Relaxed surfaces of ZnCr3Ni12 (P4/mmm)

Miller indices refer to the conventional cell with roughly a = 5.0 Å, c = 7.1 Å. A slab's termination, or an adsorbate's site, needn't be the most stable one. Unless it was free, the lattice is the bulk crystal's, which may come from another functional.

A (101) slab (9 Cr, 36 Ni and 3 Zn atoms, net moment 5.7 μB), relaxed in r2SCAN with the first 16 atoms held:
48
Lattice="4.9678 0 0 0 8.7004 0 0 0 24.4858" pbc="T T F"
Ni 0 1.609 11.226
Cr 2.484 1.609 11.226
Ni 1.245 3.79 11.233
Ni 3.723 3.79 11.233
Ni 0 5.959 11.226
Cr 2.484 5.959 11.226
Ni 1.245 8.129 11.218
Ni 3.723 8.129 11.218
Zn 0 0.191 13.265
Ni 2.484 0.191 13.265
Ni 1.245 2.375 13.267
Ni 3.723 2.375 13.267
Cr 0 4.541 13.265
Ni 2.484 4.541 13.265
Ni 1.245 6.707 13.262
Ni 3.723 6.707 13.262
Cr 2.484 0.102 7.058
Cr 2.484 4.456 7.058
Ni 0 0.093 7.176
Ni 1.206 2.268 7.223
Ni 3.762 2.268 7.223
Ni 0 4.456 7.191
Ni 1.207 6.626 7.21
Ni 3.761 6.626 7.21
Ni 1.248 0.847 9.191
Ni 3.719 0.847 9.191
Zn 0 3.038 9.232
Ni 2.484 3.039 9.167
Ni 1.252 5.205 9.189
Ni 3.715 5.205 9.189
Cr 0 7.389 9.193
Ni 2.484 7.383 9.184
Ni 1.238 0.949 15.302
Ni 3.73 0.949 15.302
Ni 0 3.125 15.301
Cr 2.484 3.112 15.307
Ni 1.235 5.304 15.296
Ni 3.733 5.304 15.296
Ni 0 7.461 15.32
Cr 2.484 7.461 15.279
Ni 2.484 1.695 17.315
Ni 1.277 3.874 17.288
Ni 3.691 3.874 17.288
Ni 2.484 6.039 17.294
Ni 1.267 8.22 17.276
Ni 3.701 8.22 17.276
Cr 0 1.715 17.407
Zn 0 6.048 17.422

A (001) slab (6 Cr, 24 Ni and 2 Zn atoms, net moment 4.2 μB), relaxed in r2SCAN with the first 16 atoms held:
32
Lattice="4.9678 0 0 0 4.9678 0 0 0 26.771" pbc="T T F"
Ni 1.245 1.245 10.694
Ni 3.723 1.245 10.694
Ni 1.245 3.723 10.694
Ni 3.723 3.723 10.694
Zn 0 0 12.488
Ni 2.484 0 12.488
Ni 0 2.484 12.488
Cr 2.484 2.484 12.488
Ni 1.245 1.245 14.283
Ni 3.723 1.245 14.283
Ni 1.245 3.723 14.283
Ni 3.723 3.723 14.283
Ni 0 0 16.06
Cr 2.484 0 16.06
Cr 0 2.484 16.06
Ni 2.484 2.484 16.06
Ni 1.243 1.243 7.223
Ni 3.725 1.243 7.223
Ni 1.243 3.725 7.223
Ni 3.725 3.725 7.223
Ni 0 0 8.88
Cr 2.484 0 8.921
Cr 0 2.484 8.921
Ni 2.484 2.484 8.894
Ni 1.244 1.244 17.835
Ni 3.723 1.244 17.835
Ni 1.244 3.723 17.835
Ni 3.723 3.723 17.835
Ni 2.484 0 19.504
Ni 0 2.484 19.504
Zn 0 0 19.69
Cr 2.484 2.484 19.722

A (100) slab (9 Cr, 36 Ni and 3 Zn atoms, net moment 5.7 μB), relaxed in r2SCAN with the first 16 atoms held:
48
Lattice="4.9678 0 0 0 7.1427 0 0 0 27.9385" pbc="T T F"
Ni 1.245 1.794 12.108
Ni 3.723 1.794 12.108
Ni 1.245 5.348 12.108
Ni 3.723 5.348 12.108
Ni 0 0 13.347
Cr 2.484 0 13.347
Cr 0 3.571 13.347
Ni 2.484 3.571 13.347
Ni 1.245 1.794 14.586
Ni 3.723 1.794 14.586
Ni 1.245 5.348 14.586
Ni 3.723 5.348 14.586
Zn 0 0 15.831
Ni 2.484 0 15.831
Ni 0 3.571 15.831
Cr 2.484 3.571 15.831
Ni 1.241 1.802 7.246
Ni 3.727 1.802 7.246
Ni 1.241 5.341 7.246
Ni 3.727 5.341 7.246
Ni 0 0 8.262
Ni 2.484 3.571 8.284
Cr 2.484 0 8.382
Cr 0 3.571 8.425
Ni 1.244 1.792 9.621
Ni 3.724 1.792 9.621
Ni 1.244 5.35 9.621
Ni 3.724 5.35 9.621
Zn 0 0 10.842
Ni 2.484 0 10.87
Ni 0 3.571 10.889
Cr 2.484 3.571 10.853
Ni 1.245 1.797 17.067
Ni 3.723 1.797 17.067
Ni 1.245 5.346 17.067
Ni 3.723 5.346 17.067
Ni 0 0 18.307
Cr 2.484 0 18.288
Cr 0 3.571 18.318
Ni 2.484 3.571 18.328
Ni 1.248 1.773 19.568
Ni 3.72 1.773 19.568
Ni 1.248 5.37 19.568
Ni 3.72 5.37 19.568
Ni 2.484 0 20.69
Ni 0 3.571 20.661
Zn 0 0 20.778
Cr 2.484 3.571 20.865

A (201) slab (15 Cr, 60 Ni and 5 Zn atoms, net moment 9.2 μB), relaxed in r2SCAN with the first 28 atoms held:
80
Lattice="4.9678 0 0 0 15.1245 0 0 0 26.0049" pbc="T T F"
Ni 0 1.741 11.24
Cr 2.484 1.741 11.24
Cr 0 9.304 11.24
Ni 2.484 9.304 11.24
Ni 1.245 7.218 11.827
Ni 3.723 7.218 11.827
Ni 1.245 14.779 11.832
Ni 3.723 14.779 11.832
Zn 0 5.115 12.413
Ni 2.484 5.115 12.413
Ni 0 12.677 12.413
Cr 2.484 12.677 12.413
Ni 1.245 3.011 13
Ni 3.723 3.011 13
Ni 1.245 10.575 12.994
Ni 3.723 10.575 12.994
Cr 0 0.926 13.586
Ni 2.484 0.926 13.586
Ni 0 8.488 13.586
Cr 2.484 8.488 13.586
Ni 1.245 6.401 14.178
Ni 3.723 6.401 14.178
Ni 1.245 13.965 14.173
Ni 3.723 13.965 14.173
Ni 0 4.299 14.759
Cr 2.484 4.299 14.759
Zn 0 11.861 14.759
Ni 2.484 11.861 14.759
Ni 1.242 1.248 7.267
Ni 3.726 1.248 7.267
Cr 2.484 14.25 7.643
Zn 0 6.776 7.765
Ni 0 14.323 7.766
Ni 2.484 6.747 7.853
Ni 1.262 4.682 8.35
Ni 3.706 4.682 8.35
Ni 1.203 12.231 8.383
Ni 3.765 12.231 8.383
Ni 2.484 2.633 8.816
Cr 2.484 10.095 8.78
Cr 0 2.61 8.899
Ni 0 10.124 8.915
Ni 1.254 0.481 9.483
Ni 3.714 0.481 9.483
Ni 1.235 8.042 9.487
Ni 3.732 8.042 9.487
Ni 0 5.928 10.072
Cr 2.484 5.938 10.095
Zn 0 13.514 10.114
Ni 2.484 13.493 10.058
Ni 1.25 3.824 10.659
Ni 3.718 3.824 10.659
Ni 1.249 11.381 10.656
Ni 3.719 11.381 10.656
Ni 1.237 2.225 15.341
Ni 3.731 2.225 15.341
Ni 1.245 9.764 15.333
Ni 3.723 9.764 15.333
Ni 0 0.121 15.916
Cr 2.484 0.116 15.914
Cr 0 7.66 15.918
Ni 2.484 7.651 15.932
Ni 1.245 5.532 16.512
Ni 3.723 5.532 16.512
Ni 1.23 13.135 16.512
Ni 3.737 13.135 16.512
Ni 2.484 3.472 17.098
Cr 2.484 10.997 17.107
Zn 0 3.511 17.217
Ni 0 10.969 17.194
Ni 1.281 1.383 17.632
Ni 3.686 1.383 17.632
Ni 1.23 8.916 17.648
Ni 3.738 8.916 17.648
Ni 0 6.875 18.13
Ni 2.484 14.432 18.245
Cr 2.484 6.778 18.305
Cr 0 14.498 18.319
Ni 1.248 12.381 18.724
Ni 3.719 12.381 18.724
